Relaxed point defects in BiSe2Li7 (Ibam)

Each is one defect in a periodic cell, named by the atoms that it adds and removes. Nearby atoms may have rearranged, and its site needn't be the most stable one. Unless it was free, the lattice is the bulk crystal's, which may come from another functional.

One Se vacancy (Bi8Li56Se15), relaxed in r2SCANh:
79
Lattice="9.3846 6.3064 3.1021 9.3846 -6.3064 3.1021 0 0 -12.4085" pbc="T T T"
Li 3.46 -0.109 -10.881
Li 7.847 -4.753 -9.322
Se 7.772 -1.498 -9.331
Se 4.681 1.555 -9.311
Bi 7.767 4.658 -9.313
Li 9.365 -6.294 -7.767
Li 6.134 -2.991 -7.763
Li 12.622 -3.012 -7.765
Li 9.424 -2.891 -7.751
Li 3.381 -0.011 -7.752
Li 6.289 -0.017 -7.762
Li 12.478 -0.033 -7.752
Li 9.364 2.868 -7.76
Li 6.148 2.98 -7.763
Li 9.378 -0.024 -7.747
Li 12.506 2.897 -7.725
Li 10.961 -4.863 -6.235
Bi 7.776 -4.639 -6.222
Se 4.677 -1.574 -6.202
Se 11.003 -1.489 -6.199
Se 7.777 1.458 -6.211
Se 14.05 1.568 -6.203
Bi 10.983 4.66 -6.215
Li 7.843 4.84 -6.213
Li 9.369 -6.269 -4.655
Li 6.142 -2.983 -4.662
Li 9.404 -2.885 -4.667
Li 6.294 -0.012 -4.666
Li 9.386 -0.009 -4.654
Li 15.382 0.009 -4.663
Li 9.388 2.865 -4.661
Li 6.172 2.985 -4.651
Li 12.596 2.993 -4.651
Li 12.615 -2.99 -4.64
Li 3.387 -0.006 -4.64
Li 12.478 -0.002 -4.65
Li 7.835 -4.746 -3.091
Bi 10.991 -4.658 -3.083
Se 14.097 -1.576 -3.104
Se 7.779 -1.482 -3.103
Se 10.991 1.469 -3.097
Se 4.711 1.567 -3.097
Bi 7.795 4.667 -3.115
Li 10.887 4.858 -3.097
Li 12.628 -2.994 -1.553
Li 9.412 -0.005 -1.551
Li 15.395 0.008 -1.551
Li 6.383 0.106 -1.618
Li 9.39 2.881 -1.56
Li 6.15 3.016 -1.565
Li 9.334 -6.273 -1.54
Li 6.066 -2.896 -1.529
Li 9.387 -2.869 -1.536
Li 3.464 -0.085 -1.525
Li 12.492 0.002 -1.548
Li 12.604 3.005 -1.541
Li 10.937 -4.856 0.029
Bi 7.72 -4.591 0.01
Se 11.009 -1.48 0.002
Se 7.795 1.509 -0.004
Se 14.08 1.587 0
Bi 10.978 4.674 0.046
Li 7.83 4.793 0.02
Li 9.339 -6.275 1.545
Li 6.064 -2.921 1.527
Li 9.399 -2.88 1.543
Li 9.395 -0.022 1.545
Li 12.527 2.916 1.548
Li 12.636 -3.011 1.551
Li 12.488 -0.03 1.56
Li 15.393 0.023 1.555
Li 6.376 0.084 1.576
Li 9.378 2.868 1.559
Li 6.133 3.006 1.554
Bi 11.039 -4.705 3.089
Se 14.095 -1.579 3.099
Se 10.971 1.426 3.103
Li 10.853 4.847 3.075
Li 15.379 0.02 4.657
